Relaxed structures: Im-3m Nb(110) on C2/c Ta2O5(100)

10 cells of Nb(110) on 3 of Ta2O5(100), with [3-31] along [011]; the film is strained by +2.4% and +1.7% in the plane and −3.2% along its normal. The learned potential PET-MAD placed the film on the substrate, for up to three pairs of terminations. DFT then relaxed up to 6 Å on each side of the interface, with the rest of the substrate held and the rest of the film rigid, and the same atoms of each slab alone.

The interface (Nb50O90Ta36), relaxed in r2SCAN+rVV10:
176
Lattice="4.8378 5.5109 0 -9.6756 5.5109 0 0 0 43.2" pbc="T T F"
O -0.148 2.388 7.428
O -4.7 5.141 7.429
O 0.137 5.141 7.429
O -4.986 7.898 7.428
O -0.148 7.898 7.428
O -4.7 10.652 7.429
Ta -1.083 0.892 8.235
O -2.568 2.119 8.242
Ta -3.764 3.646 8.237
Ta 1.074 3.646 8.237
O -7.12 4.876 8.242
O -2.282 4.876 8.242
O 2.556 4.876 8.242
Ta -5.921 6.403 8.235
Ta -1.083 6.403 8.235
O -7.406 7.63 8.242
O -2.568 7.63 8.242
Ta -3.764 9.157 8.237
O -0.495 0.986 10.03
O -4.346 3.737 10.033
O 0.492 3.737 10.033
O -5.333 6.497 10.03
O -0.495 6.497 10.03
O -4.346 9.248 10.033
O -2.139 2.864 11.37
O -7.536 5.619 11.37
O -2.698 5.619 11.37
O 2.139 5.619 11.37
O -6.977 8.375 11.37
O -2.139 8.375 11.37
Ta -1.194 1.339 11.764
Ta -3.643 4.095 11.764
Ta 1.195 4.095 11.764
Ta -6.031 6.85 11.764
Ta -1.193 6.85 11.764
Ta -3.643 9.606 11.764
O 0.348 2.291 12.579
O -5.186 5.046 12.579
O -0.348 5.046 12.579
O -4.49 7.802 12.579
O 0.348 7.802 12.579
O -5.186 10.557 12.579
O -2.071 1.221 13.683
O -2.767 3.976 13.683
O 2.071 3.976 13.683
O -6.909 6.731 13.683
O -2.071 6.731 13.683
O -2.767 9.487 13.683
Ta -3.607 2.188 14.5
Ta 1.231 2.188 14.5
Ta -6.069 4.943 14.5
Ta -1.231 4.943 14.5
Ta 3.607 4.943 14.5
Ta -3.607 7.699 14.5
O 0.273 0.659 14.885
O -5.111 3.414 14.885
O -0.273 3.414 14.885
O -4.565 6.17 14.885
O 0.273 6.17 14.885
O -5.111 8.925 14.885
O -2.879 2.548 16.23
O 1.959 2.548 16.23
O -6.797 5.304 16.23
O -1.959 5.304 16.23
O 2.879 5.304 16.23
O -2.879 8.059 16.23
O -0.273 1.682 17.576
O -4.565 4.437 17.576
O 0.273 4.437 17.576
O -5.111 7.193 17.576
O -0.273 7.193 17.576
O -4.565 9.948 17.576
Ta -3.607 2.908 17.961
Ta 1.231 2.908 17.961
Ta -6.069 5.664 17.961
Ta -1.231 5.664 17.961
Ta 3.607 5.664 17.961
Ta -3.607 8.419 17.961
O -2.071 3.876 18.778
O 2.767 3.876 18.778
O -7.605 6.631 18.778
O -2.767 6.631 18.778
O 2.071 6.631 18.778
O -2.071 9.387 18.778
O -4.476 2.808 19.865
O 0.344 2.803 19.901
O -0.35 5.543 19.879
O -5.185 5.562 19.884
O 4.48 5.558 19.889
O -4.505 8.316 19.882
Ta 1.186 6.519 20.645
Ta -5.995 3.781 20.721
Ta -1.198 3.779 20.738
Ta -8.483 6.516 20.684
Ta -3.649 6.545 20.724
Ta -6.035 9.273 20.691
O -2.171 2.254 21.149
O -7.509 5.012 21.102
O -2.69 5.01 21.116
O 2.137 4.997 21.109
O -6.993 7.763 21.137
O -2.142 7.761 21.054
O 0.344 6.94 22.31
O 0.498 1.307 22.436
O -5.265 4.103 22.438
O -4.36 6.858 22.444
O -5.269 9.583 22.422
O -0.546 4.13 22.485
O -2.719 8.697 23.537
O 2.8 6.186 23.604
Ta 1.252 7.228 23.955
Ta 3.685 4.594 24.1
Ta 1.178 1.737 24.178
O 2.249 3.292 24.218
Ta -6.121 4.254 24.201
Ta -3.699 7.232 24.244
Ta -1.123 4.465 24.334
O -7.252 5.818 24.346
O -2.771 3.399 24.377
O -2.178 6.061 24.611
O -4.768 5.62 24.743
O 0.465 5.601 24.667
O -0.335 2.727 24.823
O -0.296 8.188 24.944
O -5.018 8.481 25.066
O 0.075 0.169 25.177
Nb -3.08 3.053 26.705
Nb 0.757 5.716 26.713
Nb -7.84 5.769 26.651
Nb -6.912 8.618 26.659
Nb -4.969 5.722 26.811
Nb -2.17 5.871 26.822
Nb -0.226 3.08 26.865
Nb 3.636 5.855 26.912
Nb -3.974 8.526 26.942
Nb -1.147 8.54 26.868
Nb 0.803 1.663 29.037
Nb -6.003 7.206 29.044
Nb -2.139 1.703 29.077
Nb -4.048 4.415 29.083
Nb 1.759 4.407 29.052
Nb -6.945 4.47 29.073
Nb -1.159 4.454 29.091
Nb -3.089 7.19 29.117
Nb -0.18 7.178 29.072
Nb -5.026 9.958 29.052
Nb -3.092 3.067 31.287
Nb -0.19 3.067 31.287
Nb -7.93 5.823 31.287
Nb -5.028 5.823 31.287
Nb -2.125 5.823 31.287
Nb 0.778 5.823 31.287
Nb 3.681 5.823 31.287
Nb -6.963 8.578 31.287
Nb -4.06 8.578 31.287
Nb -1.157 8.578 31.287
Nb -2.122 1.69 33.572
Nb 0.78 1.69 33.572
Nb -6.96 4.446 33.572
Nb -4.057 4.446 33.572
Nb -1.155 4.446 33.572
Nb 1.748 4.446 33.572
Nb -5.993 7.201 33.572
Nb -3.09 7.201 33.572
Nb -0.187 7.201 33.572
Nb -5.025 9.957 33.572
Nb -3.087 3.068 35.735
Nb -0.184 3.068 35.735
Nb -7.925 5.824 35.735
Nb -5.022 5.824 35.735
Nb -2.119 5.824 35.735
Nb 0.783 5.824 35.735
Nb 3.686 5.824 35.735
Nb -6.957 8.579 35.735
Nb -4.055 8.579 35.735
Nb -1.152 8.579 35.735

The strained slab of Im-3m Nb(110) alone (Nb50), relaxed in r2SCAN+rVV10:
50
Lattice="4.8378 5.5109 0 -9.6756 5.5109 0 0 0 22.4" pbc="T T F"
Nb -3.09 3.036 6.784
Nb -0.186 3.038 6.784
Nb -7.927 5.793 6.783
Nb -5.029 5.792 6.784
Nb -2.121 5.793 6.785
Nb 0.78 5.794 6.784
Nb 3.684 5.794 6.785
Nb -6.961 8.546 6.784
Nb -4.059 8.548 6.785
Nb -1.153 8.548 6.784
Nb -2.122 1.66 8.947
Nb 0.78 1.66 8.948
Nb -6.96 4.415 8.948
Nb -4.057 4.415 8.947
Nb -1.154 4.415 8.947
Nb 1.748 4.415 8.947
Nb -5.993 7.17 8.948
Nb -3.09 7.17 8.947
Nb -0.187 7.17 8.948
Nb -5.025 9.926 8.947
Nb -3.089 3.037 11.201
Nb -0.187 3.037 11.201
Nb -7.927 5.792 11.201
Nb -5.024 5.792 11.201
Nb -2.122 5.792 11.201
Nb 0.781 5.792 11.201
Nb 3.684 5.792 11.201
Nb -6.96 8.548 11.201
Nb -4.057 8.548 11.201
Nb -1.154 8.548 11.201
Nb -2.119 1.66 13.487
Nb 0.783 1.66 13.487
Nb -6.957 4.415 13.487
Nb -4.054 4.415 13.487
Nb -1.152 4.415 13.487
Nb 1.751 4.415 13.487
Nb -5.99 7.171 13.487
Nb -3.087 7.171 13.487
Nb -0.184 7.171 13.487
Nb -5.022 9.926 13.487
Nb -3.084 3.038 15.649
Nb -0.181 3.038 15.649
Nb -7.922 5.793 15.649
Nb -5.019 5.793 15.649
Nb -2.116 5.793 15.649
Nb 0.786 5.793 15.649
Nb 3.689 5.793 15.649
Nb -6.954 8.549 15.649
Nb -4.052 8.549 15.649
Nb -1.149 8.549 15.649
